Relaxed crystal structures

Y6Fe13Sn (I4/mcm), relaxed in r2SCAN:
{"group": "I4/mcm", "cell": {"a": 7.999, "c": 22.959}, "sites": [["Y", "8f", 0, 0, 0.106], ["Y", "16l", 0.1634, 0.6634, 0.1876], ["Fe", "4d", 0, 0.5, 0], ["Fe", "16k", 0.0672, 0.2079, 0], ["Fe", "16l", 0.178, 0.678, 0.0605], ["Fe", "16l", 0.3855, 0.8855, 0.0969], ["Sn", "4a", 0, 0, 0.25]]}

YFe5Ge (P4/nmm), relaxed in r2SCAN:
{"group": "P4/nmm", "origin": 2, "cell": {"a": 4.148, "c": 12.119}, "sites": [["Y", "2c", 0.25, 0.25, 0.5984], ["Ge", "2c", 0.25, 0.25, 0.3447], ["Fe", "2a", 0.75, 0.25, 0], ["Fe", "2c", 0.25, 0.25, 0.1151], ["Fe", "2c", 0.25, 0.25, 0.884], ["Fe", "4f", 0.75, 0.25, 0.2235]]}

YFe5As (P4/nmm), relaxed in r2SCAN:
{"group": "P4/nmm", "origin": 2, "cell": {"a": 3.988, "c": 13.077}, "sites": [["Y", "2c", 0.25, 0.25, 0.5927], ["As", "2c", 0.25, 0.25, 0.3584], ["Fe", "2a", 0.75, 0.25, 0], ["Fe", "2c", 0.25, 0.25, 0.1105], ["Fe", "2c", 0.25, 0.25, 0.8875], ["Fe", "4f", 0.75, 0.25, 0.2262]]}

YFe5Sn (P4/nmm), relaxed in r2SCAN:
{"group": "P4/nmm", "origin": 2, "cell": {"a": 4.256, "c": 12.572}, "sites": [["Y", "2c", 0.25, 0.25, 0.6049], ["Sn", "2c", 0.25, 0.25, 0.3459], ["Fe", "2a", 0.75, 0.25, 0], ["Fe", "2c", 0.25, 0.25, 0.1085], ["Fe", "2c", 0.25, 0.25, 0.8898], ["Fe", "4f", 0.75, 0.25, 0.2078]]}

YFe11Ge (P4/nmm), relaxed in r2SCAN:
{"group": "P4/nmm", "origin": 2, "cell": {"a": 4.07, "c": 21.215}, "sites": [["Y", "2c", 0.25, 0.25, 0.5576], ["Ge", "2c", 0.25, 0.25, 0.4076], ["Fe", "2c", 0.25, 0.25, 0], ["Fe", "4f", 0.75, 0.25, 0.0672], ["Fe", "2c", 0.25, 0.25, 0.1342], ["Fe", "2c", 0.25, 0.25, 0.8659], ["Fe", "4f", 0.75, 0.25, 0.2017], ["Fe", "2c", 0.25, 0.25, 0.2685], ["Fe", "2c", 0.25, 0.25, 0.7311], ["Fe", "4f", 0.75, 0.25, 0.3338]]}

Ba2Y8Fe13 (P-3m1), relaxed in r2SCAN:
{"group": "P-3m1", "cell": {"a": 5.18, "c": 22.942}, "sites": [["Fe", "3e", 0.5, 0, 0], ["Y", "2c", 0, 0, 0.0698], ["Fe", "2d", "2/3", "1/3", 0.0929], ["Y", "2d", "1/3", "2/3", 0.1156], ["Fe", "6i", 0.8308, 0.1692, 0.1873], ["Y", "2d", "1/3", "2/3", 0.2539], ["Fe", "2c", 0, 0, 0.2723], ["Y", "2d", "2/3", "1/3", 0.3083], ["Ba", "2d", "1/3", "2/3", 0.4267]]}

YFe11Ga (P4/nmm), relaxed in r2SCAN:
{"group": "P4/nmm", "origin": 2, "cell": {"a": 4.126, "c": 20.715}, "sites": [["Y", "2c", 0.25, 0.25, 0.5557], ["Ga", "2c", 0.25, 0.25, 0.4042], ["Fe", "2c", 0.25, 0.25, 0], ["Fe", "4f", 0.75, 0.25, 0.0676], ["Fe", "2c", 0.25, 0.25, 0.1347], ["Fe", "2c", 0.25, 0.25, 0.8651], ["Fe", "4f", 0.75, 0.25, 0.2023], ["Fe", "2c", 0.25, 0.25, 0.27], ["Fe", "2c", 0.25, 0.25, 0.7287], ["Fe", "4f", 0.75, 0.25, 0.3336]]}

YFe11Si (P4/nmm), relaxed in r2SCAN:
{"group": "P4/nmm", "origin": 2, "cell": {"a": 4.098, "c": 20.552}, "sites": [["Y", "2c", 0.25, 0.25, 0.5553], ["Si", "2c", 0.25, 0.25, 0.4036], ["Fe", "2c", 0.25, 0.25, -0.0001], ["Fe", "4f", 0.75, 0.25, 0.0688], ["Fe", "2c", 0.25, 0.25, 0.1374], ["Fe", "2c", 0.25, 0.25, 0.8627], ["Fe", "4f", 0.75, 0.25, 0.2059], ["Fe", "2c", 0.25, 0.25, 0.2753], ["Fe", "2c", 0.25, 0.25, 0.7246], ["Fe", "4f", 0.75, 0.25, 0.3405]]}

YFe11B (P4/nmm), relaxed in r2SCAN:
{"group": "P4/nmm", "origin": 2, "cell": {"a": 4.023, "c": 20.023}, "sites": [["Y", "2c", 0.25, 0.25, 0.5449], ["B", "2c", 0.25, 0.25, 0.4009], ["Fe", "2c", 0.25, 0.25, 0.0003], ["Fe", "4f", 0.75, 0.25, 0.0725], ["Fe", "2c", 0.25, 0.25, 0.1443], ["Fe", "2c", 0.25, 0.25, 0.8557], ["Fe", "4f", 0.75, 0.25, 0.2167], ["Fe", "2c", 0.25, 0.25, 0.2881], ["Fe", "2c", 0.25, 0.25, 0.7105], ["Fe", "4f", 0.75, 0.25, 0.3585]]}

YFe11Al (P4/nmm), relaxed in r2SCAN:
{"group": "P4/nmm", "origin": 2, "cell": {"a": 4.155, "c": 20.646}, "sites": [["Y", "2c", 0.25, 0.25, 0.557], ["Al", "2c", 0.25, 0.25, 0.4001], ["Fe", "2c", 0.25, 0.25, 0], ["Fe", "4f", 0.75, 0.25, 0.0671], ["Fe", "2c", 0.25, 0.25, 0.134], ["Fe", "2c", 0.25, 0.25, 0.866], ["Fe", "4f", 0.75, 0.25, 0.201], ["Fe", "2c", 0.25, 0.25, 0.2684], ["Fe", "2c", 0.25, 0.25, 0.7302], ["Fe", "4f", 0.75, 0.25, 0.3312]]}

YFe11Si (Pmma), relaxed in r2SCAN:
{"group": "Pmma", "cell": {"a": 4.044, "b": 4.08, "c": 41.88}, "sites": [["Si", "2e", 0.25, 0, 0.0187], ["Y", "2f", 0.25, 0.5, 0.9641], ["Y", "2e", 0.25, 0, 0.0916], ["Si", "2f", 0.25, 0.5, 0.8881], ["Fe", "2f", 0.25, 0.5, 0.1436], ["Fe", "2e", 0.25, 0, 0.8567], ["Fe", "2e", 0.25, 0, 0.1761], ["Fe", "2f", 0.25, 0.5, 0.824], ["Fe", "2f", 0.25, 0.5, 0.2103], ["Fe", "2e", 0.25, 0, 0.7897], ["Fe", "2e", 0.25, 0, 0.2444], ["Fe", "2f", 0.25, 0.5, 0.7557], ["Fe", "2f", 0.25, 0.5, 0.2784], ["Fe", "2e", 0.25, 0, 0.7216], ["Fe", "2e", 0.25, 0, 0.3124], ["Fe", "2f", 0.25, 0.5, 0.6875], ["Fe", "2f", 0.25, 0.5, 0.3466], ["Fe", "2e", 0.25, 0, 0.6534], ["Fe", "2e", 0.25, 0, 0.3806], ["Fe", "2f", 0.25, 0.5, 0.6194], ["Fe", "2f", 0.25, 0.5, 0.4148], ["Fe", "2e", 0.25, 0, 0.5852], ["Fe", "2e", 0.25, 0, 0.4488], ["Fe", "2f", 0.25, 0.5, 0.5512], ["Fe", "2f", 0.25, 0.5, 0.4829], ["Fe", "2e", 0.25, 0, 0.5171]]}

YFe11Si (Imm2), relaxed in r2SCAN:
{"group": "Imm2", "cell": {"a": 8.407, "b": 4.771, "c": 8.521}, "sites": [["Y", "2a", 0, 0, 0], ["Fe", "8e", 0.2483, 0.2507, 0.255], ["Fe", "2a", 0, 0, 0.3631], ["Fe", "2a", 0, 0, 0.6442], ["Fe", "4c", 0.3575, 0, 0.0087], ["Fe", "4c", 0.2772, 0, 0.5029], ["Fe", "2b", 0, 0.5, 0.7742], ["Si", "2b", 0, 0.5, 0.24]]}

YFe11Si (P4/nmm), relaxed in PBEsol:
{"group": "P4/nmm", "origin": 2, "cell": {"a": 3.939, "c": 20.601}, "sites": [["Y", "2c", 0.25, 0.25, 0.5614], ["Si", "2c", 0.25, 0.25, 0.3987], ["Fe", "2c", 0.25, 0.25, 0], ["Fe", "4f", 0.75, 0.25, 0.0674], ["Fe", "2c", 0.25, 0.25, 0.1355], ["Fe", "2c", 0.25, 0.25, 0.8643], ["Fe", "4f", 0.75, 0.25, 0.2025], ["Fe", "2c", 0.25, 0.25, 0.271], ["Fe", "2c", 0.25, 0.25, 0.7286], ["Fe", "4f", 0.75, 0.25, 0.3352]]}

YFe11Si (Imm2), relaxed in PBEsol:
{"group": "Imm2", "cell": {"a": 8.21, "b": 4.606, "c": 8.252}, "sites": [["Y", "2a", 0, 0, 0], ["Fe", "8e", 0.249, 0.2484, 0.2534], ["Fe", "2a", 0, 0, 0.3609], ["Fe", "2a", 0, 0, 0.6393], ["Fe", "4c", 0.3572, 0, 0.0036], ["Fe", "4c", 0.2787, 0, 0.5038], ["Fe", "2b", 0, 0.5, 0.7691], ["Si", "2b", 0, 0.5, 0.2355]]}
